Relaxed structures: amorphous La75Zr20Hf5 oxide

A learned potential made each cell by melting and quenching, and DFT then relaxed it at 0 K.

A cell of the glass, with its volume free (Hf2La28O62Zr8), relaxed in r2SCAN+rVV10:
100
Lattice="11.7148 0 0 0 11.7148 0 0 0 11.7148" pbc="T T T"
O 6.049 0.028 0.027
La 3.626 6.845 0.052
La 8.543 0.918 0.254
O 2.789 0.215 0.527
La 0.634 1.642 0.475
O 2.989 2.935 0.661
La 6.311 4.239 0.697
O 3.913 9.089 0.676
O 0.818 9.318 0.8
O 10.642 11.612 0.767
Zr 4.629 1.171 0.996
O 1.659 6.32 1.048
O 10.37 6.135 1.063
O 0.327 3.776 1.191
O 9.96 9.023 1.688
O 9.605 2.555 1.848
La 8.301 7.306 1.781
O 5.731 2.495 2.133
O 4.357 5.815 2.087
O 6.541 9.1 2.134
Zr 10.417 4.426 2.259
La 2.355 4.491 2.299
O 7.982 0.193 2.384
O 8.137 4.925 2.423
La 2.335 10.601 2.42
La 0.233 7.66 2.519
O 4.659 11.578 2.685
O 0.78 0.741 2.863
La 10.22 11.248 3.029
O 0.487 5.299 3.4
O 2.47 8.402 3.45
Zr 6.662 10.68 3.446
La 7.975 2.397 3.564
O 9.928 6.849 3.706
La 4.885 7.678 3.706
O 7.16 7.084 4.059
O 11.671 9.737 4.14
O 9.87 4.109 4.284
Zr 8.272 5.497 4.563
O 8.341 10.22 4.571
O 6.639 0.785 4.718
La 4.296 0.799 4.869
O 9.731 1.008 4.887
O 5.43 9.835 4.858
O 2.445 10.965 4.87
O 6.971 4.096 5.179
La 9.747 8.55 5.239
La 0.483 0.928 5.262
Zr 2.045 9.017 5.357
La 11.594 5.54 5.562
O 3.683 7.79 5.806
O 0.488 7.84 5.912
O 2.421 1.855 6.004
O 9.278 6.198 6.233
La 8.157 0.283 6.428
O 1.812 4.959 6.708
O 4.777 0.124 6.957
La 5.86 3.932 7.224
La 4.973 9.537 7.341
O 0.526 11.48 7.353
O 9.66 8.908 7.539
O 2.508 9.406 7.49
O 10.919 2.257 7.685
O 7.271 2.086 7.78
O 5.015 5.954 7.892
La 2.802 6.685 7.921
La 2.738 0.63 7.971
O 0.071 6.511 8.249
La 0.276 8.93 8.293
O 6.973 10.552 8.29
La 0.704 3.888 8.423
La 9.391 6.544 8.502
O 9.44 11.522 8.539
O 4.254 2.622 8.579
O 7.454 5.058 8.76
Hf 11.166 0.627 8.904
Hf 8.579 9.689 9.099
La 8.942 3.125 9.218
O 7.51 7.952 9.199
La 5.884 0.903 9.367
O 4.221 10.994 9.433
Zr 6.097 6.462 9.6
O 1.719 2.067 9.713
O 10.501 4.728 9.655
O 4.735 8.012 9.744
O 2.191 4.972 9.946
O 1.778 7.875 10.007
O 10.338 8.378 10.14
O 0.259 10.785 10.073
Zr 3.445 3.35 10.357
O 10.499 1.712 10.468
O 4.845 5.01 10.625
La 2.574 9.984 10.68
La 0.185 6.239 10.911
O 7.673 2.832 11.039
O 8.555 10.257 11.032
O 5.07 2.332 11.073
La 6.062 9.42 11.533
O 6.644 6.792 11.671
Zr 10.731 9.778 11.668

A cell of the glass, with its volume free (Hf2La28O60Zr7), relaxed in r2SCAN+rVV10:
97
Lattice="11.5595 0 0 0 11.5595 0 0 0 11.5595" pbc="T T T"
La 6.196 3.691 0.012
La 7.323 10.648 0.259
O 8.047 5.946 0.356
La 11.232 0.226 0.847
O 2.514 7.447 0.874
Zr 9.614 4.492 0.961
O 5.368 5.892 1.001
La 3.983 0.966 1.102
O 1.63 1.557 1.256
O 6.605 8.49 1.463
O 3.543 10.15 1.505
O 5.38 2.808 2.049
O 2.629 4.503 2.033
Zr 3.581 6.202 1.971
O 5.974 11.471 1.998
O 10.671 3.109 2.051
O 8.878 11.357 2.08
O 8.003 3.82 2.319
O 11.53 8.319 2.366
O 9.813 5.765 2.707
La 7.204 6.204 2.848
La 7.248 1.499 3.108
La 2.019 9.543 3.062
La 9.662 9.56 3.248
O 0.334 11.27 3.359
La 1.008 2.24 3.498
La 5.623 9.723 3.53
Hf 4.329 3.571 3.626
O 2.767 7.201 3.632
O 3.31 1.854 3.676
O 4.981 5.664 3.668
La 0.399 6.366 3.833
Zr 9.407 3.994 3.879
O 7.766 8.155 4.011
O 3.728 10.565 4.589
O 11.276 4.174 4.679
O 6.513 11.536 4.736
O 8.921 2.222 4.767
O 2.887 4.498 4.814
O 5.641 2.955 4.957
O 8.135 5.126 4.975
O 9.672 10.237 5.342
Zr 3.841 6.401 5.365
O 10.959 7.232 5.589
O 4.757 8.243 5.582
O 1.647 9.052 5.653
O 0.672 1.814 5.817
La 4.351 1.046 5.86
La 0.233 11.056 5.93
La 8.742 7.259 5.975
Hf 3.389 9.638 6.471
La 7.946 11.273 6.496
La 10.177 2.751 6.704
La 1.596 3.97 6.746
O 2.318 6.233 6.744
O 5.007 5.928 6.97
La 6.516 4.115 7.081
O 2.48 11.341 7.081
O 3.363 2.691 7.196
O 7.978 9.064 7.26
O 5.277 10.577 7.336
O 10.023 0.661 7.681
La 0.718 7.709 7.656
O 11.027 4.685 7.797
O 7.713 6.202 7.864
O 5.642 1.784 7.974
La 5.998 8.183 8.034
O 8.452 3.29 8.139
O 0.124 9.921 8.094
O 3.425 8.545 8.169
O 7.611 11.291 8.915
La 3.545 6.009 8.964
Zr 5.616 0.058 9.129
Zr 3.987 2.677 9.148
La 9.494 9.605 9.077
La 1.248 0.101 9.172
O 2.303 3.934 9.238
La 9.411 5.359 9.244
O 5.331 4.208 9.313
O 10.507 7.493 9.363
O 3.596 0.661 9.736
La 8.94 1.561 9.755
O 1.772 7.233 9.846
O 5.089 7.303 10.126
O 7.745 8.538 10.307
O 5.38 10.088 10.435
O 11.521 1.695 10.474
O 6.452 1.291 10.862
La 3.324 9.124 10.869
O 9.566 11.055 10.913
O 8.693 3.527 11.008
O 1.059 10.218 11.067
O 3.811 2.935 11.244
La 1.417 3.457 11.436
Zr 6.646 7.337 11.412
La 0.243 7.563 11.446
O 11.161 5.25 11.454

A cell of the glass, with its volume free (Hf2La28O60Zr7), relaxed in r2SCAN+rVV10:
97
Lattice="11.5237 0 0 0 11.5237 0 0 0 11.5237" pbc="T T T"
O 3.172 4.179 0.276
La 5.172 2.872 0.446
O 4.834 0.484 0.521
O 7.849 5.993 0.524
O 10.674 3.704 0.849
La 5.295 8.933 0.766
O 7.522 2.14 0.855
O 0.784 9.851 0.945
O 10.019 0.367 0.968
O 1.918 7.245 1.224
La 2.691 11.49 1.341
O 7.213 10.339 1.482
O 9.741 7.659 1.729
O 1.834 2.017 1.849
La 11.357 5.83 1.917
La 3.864 5.802 2.104
La 9.387 2.208 2.481
O 5.722 7.557 2.613
O 4.106 10.103 2.638
La 5.957 0.349 2.724
O 5.822 4.488 2.708
La 9.253 9.787 2.774
La 7.767 6.285 2.885
O 1.813 4.79 3.055
La 1.626 8.862 3.153
O 9.505 4.7 3.341
O 4.224 2.096 3.441
Zr 1.879 2.832 3.665
O 11.415 2.338 3.848
O 3.139 7.237 3.76
O 7.134 2.162 3.871
O 0.438 6.944 4.027
O 9.275 0.36 4.103
O 11.205 9.782 4.057
O 8.615 8.08 4.291
Zr 5.549 3.392 4.415
La 4.938 8.597 4.572
O 6.043 10.791 4.839
O 3.948 4.767 4.954
O 2.061 1.429 5.149
Zr 2.008 6.037 5.079
O 2.568 9.749 5.196
La 11.441 0.244 5.374
La 10.374 3.88 5.412
O 1.26 4.195 5.599
La 10.54 8.003 5.612
La 3.874 0.108 5.774
La 7.662 0.797 5.753
O 6.522 4.653 5.935
O 5.468 1.949 6.19
O 6.213 7.446 6.2
O 3.445 7.091 6.317
Zr 4.9 5.771 6.58
O 10.085 5.773 6.695
O 0.937 6.945 6.699
O 8.616 2.802 6.815
O 11.366 2.183 6.928
O 0.013 9.825 6.944
O 9.399 0.09 7.205
La 7.99 6.21 7.224
La 2.164 2.79 7.329
La 2.192 8.818 7.459
O 4.357 9.824 7.593
O 2.721 0.61 7.746
O 4.148 4.303 7.771
O 8.997 8.592 7.855
La 6.39 9.082 8.204
Hf 9.839 2.012 8.276
La 6.123 2.881 8.274
Zr 10.198 10.162 8.399
O 5.743 6.385 8.568
La 0.018 5.778 8.715
O 1.615 4.181 9.212
O 6.287 11.163 9.199
O 10.703 0.542 9.413
O 10.469 3.61 9.358
O 2.155 7.215 9.412
O 8.123 2.074 9.487
O 8.491 5.982 9.48
La 3.928 11.495 9.569
O 4.498 2.206 9.758
La 3.553 5.348 9.802
O 0.298 9.446 9.752
O 6.252 4.252 10.379
O 9.4 10.082 10.446
Hf 6.55 6.283 10.485
O 6.857 8.333 10.457
La 8.752 3.906 10.934
O 11.373 6.706 10.93
La 7.736 0.183 10.984
O 1.496 0.677 10.955
La 9.312 7.803 10.995
Zr 1.552 8.275 11.057
O 3.234 9.537 11.078
Zr 11.271 11.084 11.143
La 1.082 2.981 11.272
O 4.838 6.644 11.487

A cell of the glass, with its volume free (Hf2La28O62Zr8), relaxed in r2SCAN+rVV10:
100
Lattice="11.6383 0 0 0 11.6383 0 0 0 11.6383" pbc="T T T"
O 11.02 2.218 0.206
O 4.376 10.346 0.155
O 8.078 2.593 0.277
La 0.377 4.558 0.297
O 3.652 7.454 0.524
O 5.352 4.594 0.93
O 1.967 1.268 1.045
O 11.169 6.987 0.964
O 5.098 1.508 1.213
Zr 5.287 8.767 1.171
La 8.697 8.534 1.391
O 6.819 10.139 1.541
O 2.522 4.209 1.665
O 8.696 5.201 1.844
O 1.079 9.429 1.841
La 11.413 11.345 1.808
La 3.662 11.553 1.986
La 9.473 2.931 2.195
La 3.943 5.941 2.373
O 6.382 7.47 2.396
O 9.533 10.338 2.609
O 11.382 4.471 2.671
Zr 11.133 6.45 2.928
O 3.957 9.158 2.864
La 5.692 2.555 3.118
O 1.5 7.012 3.195
O 11.144 1.452 3.279
La 1.502 2.81 3.383
O 7.847 1.718 3.487
O 9.505 7.551 3.487
Zr 2.077 9.055 3.504
O 5.295 0.212 3.695
La 7.454 10.999 3.746
O 5.491 4.794 3.837
La 7.571 5.933 3.762
O 1.805 11.08 3.846
O 3.579 2.297 4.29
O 9.008 3.998 4.549
O 3.709 6.73 4.906
O 1.739 4.552 5.01
O 11.29 6.404 5.11
La 11.413 0.044 5.361
Zr 1.751 6.529 5.405
O 1.336 8.602 5.381
Zr 8.198 2.412 5.537
La 4.019 0.034 5.643
La 4.104 4.291 5.676
O 6.493 10.035 5.65
O 8.861 0.486 5.779
O 6.279 2.552 5.887
O 7.714 7.041 5.869
O 0.322 2.127 5.982
La 10.925 4.29 6.15
La 9.786 8.112 6.064
La 5.406 8.035 6.182
O 1.775 0.034 6.854
O 3.82 9.583 6.904
O 11.005 10 6.974
O 8.951 3.314 7.233
O 5.501 5.151 7.216
O 2.127 6.263 7.422
La 7.311 11.274 7.507
O 5.117 0.565 7.563
O 2.946 3.151 7.646
La 1.622 9.276 7.608
O 10.151 6.27 7.653
Zr 1.348 1.82 7.797
La 7.64 5.629 7.836
O 0.361 3.773 8.135
O 8.533 9.274 8.064
La 5.383 2.867 8.379
O 6.117 7.625 8.449
Hf 1.997 4.721 8.849
O 11.408 1.208 9.047
La 10.302 10.581 9.328
O 8.479 0.626 9.42
O 7.198 3.992 9.445
La 4.12 10.982 9.428
O 2.391 0.897 9.465
La 9.483 2.703 9.631
Hf 10.559 6.554 9.558
O 11.381 8.411 9.562
O 2.833 8.807 9.607
O 6.367 10.392 9.589
O 3.855 4.753 9.734
Zr 7.465 8.67 9.708
O 8.578 6.863 9.93
La 4.36 7.017 9.908
O 0.999 6.043 10.109
O 5.243 1.513 10.189
O 1.65 3.285 10.438
O 10.137 4.81 10.529
Zr 0.952 1.26 10.87
O 8.821 9.63 10.982
O 0.318 10.926 11.13
O 6.285 7.804 11.255
La 6.915 0.479 11.399
La 1.318 8.404 11.395
La 3.865 3.087 11.587
La 7.439 4.99 11.571

A cell of the glass, with its volume free (Hf2La28O60Zr7), relaxed in r2SCAN+rVV10:
97
Lattice="11.4526 0 0 0 11.4526 0 0 0 11.4526" pbc="T T T"
La 6.674 0.183 0.086
Zr 0.95 9.083 0.098
O 7.386 2.745 0.546
La 11.439 0.991 0.592
O 2.522 10.381 0.776
O 2.388 4.726 1.007
La 0.044 4.758 1.015
La 8.311 8.222 1.09
La 4.347 8.716 1.102
La 3.434 2.514 1.212
O 1.78 7.649 1.312
O 9.186 0.643 1.417
O 10.209 6.651 1.408
La 6.152 5.008 1.462
O 11.328 10.034 1.543
O 6.434 9.564 2.048
Zr 8.414 2.385 2.223
O 4.78 6.748 2.324
O 1.38 1.751 2.382
O 10.145 3.357 2.531
O 7.469 6.576 2.488
O 4.323 0.967 2.884
O 4.465 3.962 2.859
La 0.002 8.079 3.08
La 2.207 11.057 3.088
O 7.421 3.933 3.243
La 2.893 5.776 3.225
O 9.173 8.771 3.207
O 0.506 5.215 3.345
O 7.323 1.159 3.403
O 3.881 9.355 3.448
La 9.25 5.514 3.645
La 9.503 11.011 3.591
La 5.735 10.889 3.93
La 6.157 7.642 4.046
La 0.616 3.042 4.304
La 5.687 2.822 4.448
O 0.221 10.219 4.452
O 1.596 7.312 4.644
O 10.415 1.491 4.922
O 10.477 7.063 4.975
O 4.382 6.633 5.329
O 7.952 10.354 5.256
O 7.736 6.619 5.376
O 2.688 11.417 5.36
O 2.152 4.727 5.644
O 10.497 4.424 5.656
La 3.102 8.677 5.678
O 5.399 1.029 5.871
Zr 0.517 6.074 5.907
O 7.933 2.713 6.192
O 5.079 9.738 6.2
La 9.115 8.451 6.274
O 5.144 4.046 6.545
La 0.525 11.445 6.48
Hf 9.918 2.636 6.667
Zr 4.034 0.026 6.929
O 0.523 2.408 6.878
La 7.386 4.89 6.889
Zr 3.714 5.434 6.913
La 7.423 0.385 7.068
O 2.149 6.997 7.312
O 9.814 0.817 7.616
O 11.048 6.884 7.606
O 10.997 9.586 7.555
O 2.334 9.933 7.691
O 8.064 9.719 7.98
O 3.003 1.32 8.152
O 9.62 3.816 8.413
O 5.01 6.33 8.414
Zr 1.003 8.409 8.409
O 5.444 11.39 8.449
O 7.818 6.677 8.532
O 2.987 4.348 8.63
La 0.999 3.091 9.04
O 6.869 3.836 8.967
La 4.785 2.777 9.052
La 6.181 8.985 9.073
La 9.702 10.581 9.425
La 9.983 6.178 9.557
O 8.01 1.145 9.765
Hf 6.439 5.766 9.826
O 2.313 8.364 10.046
O 0.669 5.277 10.136
O 11.033 8.311 10.093
La 3.057 11.247 10.07
Zr 8.514 3.058 10.159
O 0.542 10.857 10.298
La 2.897 5.936 10.466
O 7.914 9.756 10.727
O 4.95 4.615 10.793
O 5.028 10.035 10.778
O 1.862 1.948 10.872
O 10.407 2.875 10.932
O 8.163 5.143 10.873
O 4.703 1.446 10.961
O 6.099 7.275 11.099

A cell of the glass, with its volume free (HfLa28O60Zr8), relaxed in r2SCAN+rVV10:
97
Lattice="11.4542 0 0 0 11.4542 0 0 0 11.4542" pbc="T T T"
La 1.823 0.479 0.017
O 2.194 5.422 0.07
O 5.239 9.374 0.14
O 9.521 3.709 0.51
O 4.8 4.398 0.972
O 2.811 7.954 1.113
La 6.637 11.42 1.119
Zr 10.542 5.483 1.21
O 8.095 9.425 1.216
Zr 2.851 3.959 1.303
O 11.28 7.48 1.303
La 10.422 9.992 1.318
O 8.858 0.968 1.39
O 0.547 3.717 1.489
La 7.3 3.906 1.543
O 0.256 0.461 1.742
O 3.208 10.974 1.735
Zr 10.536 2.198 1.777
O 8.692 5.973 1.947
Zr 4.175 9.232 1.941
O 5.377 7.239 2.189
O 6.333 1.927 2.679
O 2.593 2.436 2.74
La 7.456 8.014 2.833
O 5.901 10.051 2.884
La 1.475 7.316 3.003
O 9.093 3.174 3.066
O 11.399 5.485 3.153
O 2.766 5.095 3.261
O 0.54 9.424 3.315
La 1.682 0.173 3.622
O 11.42 2.061 3.799
Zr 1.122 3.719 3.898
O 3.48 8.68 3.867
La 8.036 1.347 4.078
La 4.442 2.601 4.227
O 9.766 10.941 4.2
La 4.714 6.369 4.343
O 7.012 5.038 4.378
La 9.457 5.357 4.404
O 9.243 7.956 4.493
O 3.693 0.597 4.892
Zr 10.752 9.276 4.896
La 5.063 10.139 5.108
O 6.22 7.932 5.213
O 2.403 3.057 5.408
O 0.168 4.502 5.534
O 6.395 2.12 5.773
O 0.351 7.637 5.842
O 7.278 10.803 5.801
O 4.844 4.487 5.923
O 0.867 10.825 5.888
O 8.932 3.13 5.965
La 10.332 0.681 6.223
Zr 6.843 4.058 6.151
O 3.493 6.963 6.406
La 7.94 8.642 6.62
O 9.385 5.772 6.77
La 2.444 4.834 6.949
O 10.08 9.556 6.85
La 2.239 8.821 7.015
Zr 10.465 3.866 7.142
O 3.932 10.339 7.149
La 2.606 1.174 7.239
O 0.153 2.193 7.32
Hf 10.759 7.113 7.561
La 6.745 0.498 7.743
O 6.839 4.91 7.944
O 0.316 5.426 8.092
La 5.266 6.876 8.051
O 9.036 0.652 8.152
O 6.387 9.316 8.303
O 4.687 1.313 8.503
O 2.511 3.226 8.512
O 0.554 8.313 8.607
O 9.108 7.664 8.708
O 9.787 3.575 9.028
La 11.116 10.501 9.078
O 2.009 11.255 9.113
O 4.159 5.39 9.206
O 3.535 8.17 9.271
La 4.364 10.301 9.506
La 8.401 5.33 9.699
La 4.696 3.258 9.81
La 0.689 3.744 10.097
O 6.716 0.039 10.257
La 8.918 1.662 10.33
O 6.625 6.834 10.29
La 7.673 9.031 10.308
O 9.499 10.495 10.56
O 7.074 3.322 10.685
O 10.816 5.81 10.696
La 1.197 7.549 10.77
O 11.238 1.704 10.905
O 0.638 9.826 11.135
O 2.833 2.619 11.232
La 4.562 6.645 11.407
